Relaxed crystal structures

Mg2Pt2Zn (I4/mmm), relaxed in r2SCAN:
{"group": "I4/mmm", "cell": {"a": 3.227, "c": 15.213}, "sites": [["Mg", "4e", 0, 0, 0.1857], ["Pt", "4e", 0, 0, 0.4053], ["Zn", "2a", 0, 0, 0]]}

Ca2Pt2Zn (Cmmm), relaxed in r2SCAN:
{"group": "Cmmm", "cell": {"a": 4.246, "b": 13.374, "c": 3.944}, "sites": [["Ca", "4j", 0, 0.3606, 0.5], ["Pt", "4i", 0, 0.1848, 0], ["Zn", "2a", 0, 0, 0]]}

Ca2Pt2Zn (C2/c), relaxed in r2SCAN:
{"group": "C2/c", "cell": {"a": 9.854, "b": 5.581, "c": 7.883, "beta": 103.62}, "sites": [["Ca", "8f", 0.3505, 0.1392, 0.3511], ["Pt", "8f", 0.132, 0.1377, 0.0077], ["Zn", "4e", 0, 0.1194, 0.25]]}

Ca2Pt2Zn (Fdd2), relaxed in r2SCAN:
{"group": "Fdd2", "cell": {"a": 9.796, "b": 15.483, "c": 5.577}, "sites": [["Ca", "16b", 0.3296, 0.0492, 0], ["Pt", "16b", 0.1695, 0.878, 0.0062], ["Zn", "8a", 0, 0, 0.008]]}
